Relaxed structures from a DFT study of these cases:
- the sublimation Y2(C2H12B2N)6(s) → Y2(C2H12B2N)6(g) (C2H12B2N has SMILES [BH3-][N+]([BH3-])(C)C); molecular crystal, 4 formula units per primitive cell
- the sublimation 1/2 Y2(C2H12B2N)6(s) → YB6C6H36N3(g) (C2H12B2N has SMILES [BH3-][N+]([BH3-])(C)C); molecular crystal, 4 formula units per primitive cell
- solid Y2(C2H12B2N)6 (C2H12B2N has SMILES [BH3-][N+]([BH3-])(C)C); molecular crystal, 4 formula units per primitive cell
- gaseous Y2(C2H12B2N)6 (C2H12B2N has SMILES [BH3-][N+]([BH3-])(C)C); 4 formula units per primitive cell
- gaseous YB6C6H36N3, the monomer of Y2(C2H12B2N)6 (C2H12B2N has SMILES [BH3-][N+]([BH3-])(C)C); 4 formula units per primitive cell

They can include metastable forms, forms that only their symmetry keeps from distorting, and reference structures, such as a clean host or a free molecule. Many lattices were held, and may come from another functional.

The crystal (Y2(C2H12B2N)6), relaxed in rev-vdW-DF2 with the lattice free:
{"group": "Pna2_1", "cell": {"a": 28.114, "b": 13.873, "c": 9.265}, "sites": [["B", "4a", 0.0042, 0.754, 0.8101], ["B", "4a", 0.0109, 0.2241, 0.8429], ["B", "4a", 0.0296, 0.4058, 0.212], ["B", "4a", 0.0437, 0.0713, 0.9601], ["B", "4a", 0.1201, 0.1513, 0.2981], ["B", "4a", 0.1357, 0.3361, 0.9782], ["B", "4a", 0.1573, 0.7386, 0.3389], ["B", "4a", 0.1789, 0.7494, 0.7998], ["B", "4a", 0.1858, 0.5747, 0.4385], ["B", "4a", 0.1985, 0.1342, 0.1497], ["B", "4a", 0.2154, 0.9027, 0.6928], ["B", "4a", 0.2156, 0.3188, 0.8358], ["C", "4a", 0.0164, 0.3828, 0.4766], ["C", "4a", 0.0347, 0.9313, 0.3301], ["C", "4a", 0.0379, 0.0844, 0.6907], ["C", "4a", 0.0521, 0.6008, 0.8215], ["C", "4a", 0.0999, 0.6037, 0.3841], ["C", "4a", 0.1379, 0.3325, 0.7062], ["C", "4a", 0.1393, 0.9094, 0.8357], ["C", "4a", 0.1555, 0.5889, 0.1858], ["C", "4a", 0.1664, 0.9977, 0.2955], ["C", "4a", 0.1695, 0.4712, 0.8321], ["C", "4a", 0.1984, 0.1354, 0.4228], ["C", "4a", 0.213, 0.877, 0.9612], ["H", "4a", 0.0062, 0.6491, 0.0608], ["H", "4a", 0.0086, 0.7573, 0.4596], ["H", "4a", 0.0116, 0.7393, 0.2459], ["H", "4a", 0.0156, 0.3778, 0.0912], ["H", "4a", 0.0177, 0.1133, 0.5988], ["H", "4a", 0.0178, 0.4615, 0.4909], ["H", "4a", 0.0181, 0.7709, 0.6858], ["H", "4a", 0.0234, 0.0973, 0.0733], ["H", "4a", 0.029, 0.493, 0.215], ["H", "4a", 0.0295, 0.7941, 0.8976], ["H", "4a", 0.0325, 0.0104, 0.3262], ["H", "4a", 0.0371, 0.2168, 0.3254], ["H", "4a", 0.0403, 0.0054, 0.6822], ["H", "4a", 0.0475, 0.9844, 0.9603], ["H", "4a", 0.0509, 0.522, 0.8378], ["H", "4a", 0.0521, 0.2561, 0.8437], ["H", "4a", 0.0524, 0.3523, 0.485], ["H", "4a", 0.0528, 0.9091, 0.43], ["H", "4a", 0.055, 0.9044, 0.2368], ["H", "4a", 0.0667, 0.6169, 0.7142], ["H", "4a", 0.0707, 0.3762, 0.2329], ["H", "4a", 0.0739, 0.6372, 0.3108], ["H", "4a", 0.074, 0.1153, 0.69], ["H", "4a", 0.0749, 0.6345, 0.9038], ["H", "4a", 0.0837, 0.1096, 0.955], ["H", "4a", 0.0946, 0.5252, 0.3859], ["H", "4a", 0.0949, 0.6335, 0.493], ["H", "4a", 0.095, 0.3723, 0.9741], ["H", "4a", 0.0958, 0.1125, 0.2024], ["H", "4a", 0.1017, 0.3631, 0.7063], ["H", "4a", 0.1025, 0.1345, 0.4153], ["H", "4a", 0.119, 0.8791, 0.9266], ["H", "4a", 0.1191, 0.8972, 0.7355], ["H", "4a", 0.1224, 0.2395, 0.2761], ["H", "4a", 0.1303, 0.6253, 0.113], ["H", "4a", 0.1315, 0.2468, 0.9789], ["H", "4a", 0.1317, 0.7814, 0.2548], ["H", "4a", 0.1344, 0.506, 0.825], ["H", "4a", 0.1354, 0.2534, 0.7059], ["H", "4a", 0.1444, 0.9873, 0.8523], ["H", "4a", 0.1466, 0.9743, 0.1996], ["H", "4a", 0.1468, 0.9766, 0.3934], ["H", "4a", 0.1491, 0.7666, 0.4633], ["H", "4a", 0.1497, 0.5105, 0.1837], ["H", "4a", 0.1563, 0.3625, 0.0862], ["H", "4a", 0.1569, 0.7389, 0.685], ["H", "4a", 0.1572, 0.3568, 0.6095], ["H", "4a", 0.1573, 0.7108, 0.8974], ["H", "4a", 0.1773, 0.1065, 0.0434], ["H", "4a", 0.1783, 0.605, 0.5629], ["H", "4a", 0.1793, 0.1112, 0.52], ["H", "4a", 0.1819, 0.4875, 0.438], ["H", "4a", 0.1877, 0.4956, 0.9305], ["H", "4a", 0.1908, 0.4906, 0.7369], ["H", "4a", 0.1921, 0.6048, 0.1504], ["H", "4a", 0.1928, 0.8836, 0.5804], ["H", "4a", 0.1935, 0.844, 0.0518], ["H", "4a", 0.1995, 0.7538, 0.3085], ["H", "4a", 0.2012, 0.2144, 0.4236], ["H", "4a", 0.2017, 0.9634, 0.2959], ["H", "4a", 0.2018, 0.2235, 0.1484], ["H", "4a", 0.2138, 0.231, 0.8619], ["H", "4a", 0.2176, 0.9547, 0.9798], ["H", "4a", 0.2188, 0.7119, 0.7889], ["H", "4a", 0.2217, 0.9891, 0.7002], ["H", "4a", 0.2266, 0.5983, 0.4004], ["H", "4a", 0.2335, 0.3337, 0.7189], ["H", "4a", 0.2343, 0.1037, 0.4218], ["H", "4a", 0.2392, 0.3607, 0.9304], ["H", "4a", 0.2396, 0.0994, 0.1507], ["H", "4a", 0.2457, 0.3601, 0.1887], ["H", "4a", 0.2482, 0.8432, 0.9521], ["N", "4a", 0.0032, 0.6406, 0.8316], ["N", "4a", 0.014, 0.1108, 0.8286], ["N", "4a", 0.149, 0.6257, 0.3351], ["N", "4a", 0.1638, 0.3643, 0.8383], ["N", "4a", 0.1717, 0.1048, 0.2915], ["N", "4a", 0.1863, 0.8609, 0.8246], ["Y", "4a", 0.0613, 0.2409, 0.0922], ["Y", "4a", 0.2263, 0.7352, 0.5456]]}

A free molecule (12 B, 12 C, 72 H, 6 N and 2 Y atoms), relaxed in rev-vdW-DF2:
104
pbc="F F F"
H 0.519 -5.017 3.136
H -0.508 -3.571 2.894
H -0.277 -4.224 4.548
H 1.903 -4.006 5.63
H 3.239 -3.184 4.762
H 2.681 -4.794 4.208
H 4.38 4.06 3.318
H 4.405 3.001 1.87
H 5.762 2.935 3.038
H 4.044 3.076 5.518
H 5.416 1.941 5.231
H 3.798 1.307 5.67
H -5.688 -3.021 -2.872
H -4.319 -3.008 -1.717
H -4.287 -4.13 -3.116
H -3.99 -3.238 -5.361
H -3.783 -1.473 -5.594
H -5.383 -2.12 -5.111
H -2.821 4.697 -4.366
H -3.33 3.049 -4.85
H -2.033 3.881 -5.767
H 0.149 4.214 -4.728
H 0.427 3.632 -3.055
H -0.651 5.034 -3.334
H -3.818 1.647 2.249
H -2.482 2.59 1.509
H -2.332 2.015 3.201
H -1.996 -0.351 3.651
H -1.989 -1.515 2.289
H -3.514 -0.689 2.735
H 2.386 -1.864 -3.229
H 2.546 -2.477 -1.55
H 3.865 -1.494 -2.268
H 3.515 0.852 -2.704
H 1.973 1.635 -2.239
H 2.005 0.499 -3.625
H 2.42 -3.907 1.779
H 0.37 -1.901 5.421
H 2.001 3.249 3.953
H 5.556 0.373 3.183
H -1.931 -3.301 -3.815
H -5.535 -0.463 -3.137
H -0.423 1.836 -5.494
H -2.493 3.921 -1.907
H -0.282 1.652 0.854
H 3.945 0.239 -0.449
H -3.923 -0.123 0.463
H 0.331 -1.574 -0.846
H 3.027 -2.145 2.517
H 1.206 -2.308 1.638
H 0.187 -1.246 3.538
H 1.956 -1.091 4.5
H 1.841 1.257 4.122
H 2.139 2.108 2.306
H 4.013 0.549 1.921
H 3.742 -0.267 3.753
H -2.077 -2.098 -2.214
H -1.813 -1.313 -4.065
H -3.736 0.185 -3.745
H -3.984 -0.555 -1.879
H -1.974 1.014 -4.528
H -0.205 1.261 -3.586
H -3.061 2.117 -2.569
H -1.233 2.361 -1.722
H -0.087 0.962 2.736
H -0.045 -0.325 1.182
H 2.709 -1.073 0.421
H 2.156 0.876 0.238
H -2.142 -0.808 -0.2
H -2.658 1.144 -0.431
H 0.128 -0.895 -2.73
H 0.056 0.398 -1.182
C 0.206 -4.057 3.573
C 2.364 -3.836 4.645
C 4.675 3.072 2.932
C 4.332 2.092 5.118
C -4.598 -3.132 -2.771
C -4.295 -2.243 -5.002
C -2.476 3.734 -4.771
C -0.313 4.068 -3.739
C -2.726 1.775 2.202
C -2.422 -0.578 2.663
C 2.776 -1.642 -2.224
C 2.426 0.715 -2.633
N 1.387 -3.173 3.744
N 3.962 2.007 3.682
N -3.914 -2.087 -3.575
N -1.466 3.141 -3.857
N -2.099 0.516 1.705
N 2.128 -0.406 -1.698
B 2.05 -2.894 2.333
B 0.94 -1.782 4.357
B 2.398 2.191 3.516
B 4.365 0.584 3.107
B -2.345 -2.234 -3.417
B -4.34 -0.648 -3.06
B -0.98 1.741 -4.42
B -2.102 2.898 -2.427
B -0.548 0.733 1.598
B 2.78 -0.059 -0.289
B -2.752 0.15 0.301
B 0.581 -0.653 -1.592
Y 1.868 -0.186 2.341
Y -1.854 0.197 -2.338

A free molecule (12 B, 12 C, 72 H, 6 N and 2 Y atoms), relaxed in rev-vdW-DF2:
104
pbc="F F F"
H 0.594 -5.036 3.211
H -0.461 -3.613 2.954
H -0.208 -4.238 4.616
H 1.97 -3.96 5.684
H 3.287 -3.129 4.796
H 2.756 -4.758 4.271
H 4.303 4.104 3.225
H 4.34 3.017 1.799
H 5.703 2.998 2.961
H 3.995 3.155 5.448
H 5.385 2.04 5.174
H 3.782 1.385 5.634
H -5.703 -2.998 -2.961
H -4.34 -3.017 -1.799
H -4.303 -4.104 -3.225
H -3.995 -3.155 -5.448
H -3.782 -1.385 -5.634
H -5.385 -2.04 -5.174
H -3.287 3.129 -4.796
H -1.97 3.96 -5.684
H -2.756 4.758 -4.271
H -0.594 5.036 -3.211
H 0.208 4.238 -4.616
H 0.461 3.613 -2.954
H -3.844 1.564 2.262
H -2.517 2.528 1.533
H -2.361 1.933 3.218
H -2.002 -0.433 3.639
H -1.985 -1.582 2.264
H -3.517 -0.777 2.723
H 2.517 -2.528 -1.533
H 3.844 -1.564 -2.262
H 2.361 -1.933 -3.218
H 3.517 0.777 -2.723
H 1.985 1.582 -2.264
H 2.002 0.433 -3.639
H 2.466 -3.915 1.828
H 0.396 -1.887 5.447
H 1.943 3.266 3.893
H 5.54 0.433 3.158
H -1.943 -3.266 -3.893
H -5.54 -0.433 -3.158
H -0.396 1.887 -5.447
H -2.466 3.915 -1.828
H -0.309 1.608 0.854
H 3.936 0.191 -0.458
H -3.936 -0.191 0.458
H 0.309 -1.608 -0.854
H 3.048 -2.133 2.536
H 1.226 -2.338 1.668
H 0.196 -1.266 3.553
H 1.964 -1.065 4.508
H 1.818 1.274 4.096
H 2.092 2.101 2.264
H 3.992 0.562 1.898
H 3.737 -0.224 3.745
H -2.092 -2.101 -2.264
H -1.818 -1.274 -4.096
H -3.737 0.224 -3.745
H -3.992 -0.562 -1.898
H -1.964 1.065 -4.508
H -0.196 1.266 -3.553
H -3.048 2.133 -2.536
H -1.226 2.338 -1.668
H -0.111 0.919 2.735
H -0.054 -0.367 1.181
H 2.69 -1.104 0.423
H 2.149 0.845 0.219
H -2.149 -0.845 -0.219
H -2.69 1.104 -0.423
H 0.111 -0.919 -2.735
H 0.054 0.367 -1.181
C 0.265 -4.076 3.636
C 2.423 -3.798 4.694
C 4.614 3.114 2.858
C 4.298 2.169 5.064
C -4.614 -3.114 -2.858
C -4.298 -2.169 -5.064
C -2.423 3.798 -4.694
C -0.265 4.076 -3.636
C -2.754 1.703 2.216
C -2.427 -0.654 2.649
C 2.754 -1.703 -2.216
C 2.427 0.654 -2.649
N 1.431 -3.168 3.786
N 3.923 2.051 3.632
N -3.923 -2.051 -3.632
N -1.431 3.168 -3.786
N -2.117 0.455 1.704
N 2.117 -0.455 -1.704
B 2.083 -2.9 2.368
B 0.96 -1.775 4.379
B 2.356 2.207 3.472
B 4.345 0.625 3.082
B -2.356 -2.207 -3.472
B -4.345 -0.625 -3.082
B -0.96 1.775 -4.379
B -2.083 2.9 -2.368
B -0.568 0.686 1.597
B 2.769 -0.098 -0.297
B -2.769 0.098 0.297
B 0.568 -0.686 -1.597
Y 1.859 -0.195 2.336
Y -1.859 0.195 -2.336

A free molecule (6 B, 6 C, 36 H, 3 N and 1 Y atoms), relaxed in rev-vdW-DF2:
52
pbc="F F F"
H -2.462 -3.187 -3.852
H -1.413 -3.556 -2.148
H -0.607 -2.391 -3.608
H -3.292 -0.892 -4.156
H -1.674 -0.169 -3.935
H -3.068 0.461 -2.985
H -4.041 -0.948 -1.222
H -3.341 -2.581 -0.927
H -4.248 -2.268 -2.433
H 0.71 -3.658 3.327
H -0.693 -3.081 2.375
H -0.589 -2.694 4.123
H 1.079 -1.11 4.913
H 2.196 -0.337 3.743
H 2.372 -2.08 4.112
H 1.37 4.436 -2.114
H 1.782 2.755 -2.576
H 3.032 3.799 -1.83
H 1.201 5.033 0.233
H 2.864 4.4 0.518
H 1.489 3.793 1.494
H -0.233 -0.536 -1.893
H 2.387 -2.691 1.669
H -0.959 -0.197 3.714
H -0.698 3.621 -0.815
H 3.578 1.984 -0.075
H -1.736 0.18 -0.792
H -1.04 -1.651 -0.446
H 2.148 -0.746 1.271
H 0.784 -2.106 0.63
H -1.101 -0.685 1.782
H 0.314 0.633 2.411
H -0.312 2.26 0.612
H -0.113 1.775 -1.345
H 2.136 0.876 -0.927
H 1.99 1.431 1.02
B -1.63 -2.77 -3.058
C -2.608 -0.439 -3.425
C -3.568 -1.827 -1.69
C -0.01 -2.837 3.199
C 1.652 -1.259 3.986
C 1.961 3.55 -1.841
C 1.794 4.146 0.501
N -2.304 -1.441 -2.37
N 0.722 -1.582 2.869
N 1.549 3.068 -0.495
B -1.318 -0.866 -1.361
B 1.571 -1.81 1.539
B -0.32 -0.396 2.709
B 0.012 2.689 -0.521
B 2.387 1.785 -0.099
Y 0.299 0.114 0.188
